Relaxed structures: Fm-3m Ag(111) on I4/mcm Pt3Ge(101)

4 cells of Ag(111) on 1 of Pt3Ge(101), with [1-10] along [010]; the film is strained by −3.0% and −4.4% in the plane and +3.1% along its normal. The learned potential PET-MAD placed the film on the substrate, for up to three pairs of terminations. DFT then relaxed up to 6 Å on each side of the interface, with the rest of the substrate held and the rest of the film rigid, and the same atoms of each slab alone.

The interface (Ag20Ge6Pt18), relaxed in r2SCAN+rVV10:
44
Lattice="5.5188 0 0 2.7594 4.8511 0 0 0 38.4" pbc="T T F"
Ge 5.639 3.516 7.35
Pt 1.71 0.767 7.48
Pt 4.367 1.437 7.725
Pt 2.572 3.594 7.657
Pt 6.441 2.44 9.574
Ge 5.339 0.242 9.691
Pt 2.816 0.325 9.945
Pt 3.8 2.965 10.125
Pt 7.24 4.014 11.839
Ge 2.759 1.783 12.104
Pt 5.519 1.783 12.104
Pt 4.46 4.391 12.368
Pt 3.818 0.744 14.109
Pt 2.76 3.311 14.29
Ge 5.636 3.299 14.267
Pt 1.03 1.022 14.677
Pt 4.555 2.394 16.322
Pt 2.779 0.152 16.626
Pt 1.82 2.847 16.776
Ge 0.178 0.185 16.884
Ge 2.858 1.675 18.771
Pt 5.87 1.717 18.916
Pt 4.077 3.835 18.878
Pt 6.803 4.397 19.047
Ag 1.465 0.869 21.316
Ag 2.791 3.339 21.316
Ag 5.575 3.327 21.347
Ag 4.235 0.943 21.403
Ag 1.452 2.505 23.736
Ag 0.077 0.086 23.786
Ag 2.832 0.091 23.756
Ag 4.205 2.52 23.763
Ag 2.842 1.702 26.176
Ag 5.601 1.702 26.176
Ag 4.221 4.128 26.176
Ag 6.981 4.128 26.176
Ag 1.464 0.878 28.593
Ag 4.223 0.878 28.593
Ag 2.843 3.304 28.593
Ag 5.603 3.304 28.593
Ag 0.084 0.063 31.039
Ag 2.843 0.063 31.039
Ag 1.464 2.488 31.039
Ag 4.223 2.488 31.039

The strained slab of Fm-3m Ag(111) alone (Ag20), relaxed in r2SCAN+rVV10:
20
Lattice="5.5188 0 0 2.7594 4.8511 0 0 0 23.04" pbc="T T F"
Ag 1.448 0.899 6.655
Ag 4.207 0.902 6.66
Ag 2.828 3.326 6.659
Ag 5.588 3.325 6.657
Ag 0.072 0.08 9.105
Ag 2.831 0.08 9.103
Ag 1.453 2.507 9.103
Ag 4.211 2.506 9.106
Ag 2.83 1.678 11.522
Ag 5.59 1.678 11.522
Ag 4.21 4.104 11.522
Ag 6.97 4.104 11.522
Ag 1.452 0.854 13.938
Ag 4.212 0.854 13.938
Ag 2.832 3.28 13.938
Ag 5.591 3.28 13.938
Ag 0.073 0.038 16.384
Ag 2.832 0.038 16.384
Ag 1.452 2.464 16.384
Ag 4.212 2.464 16.384
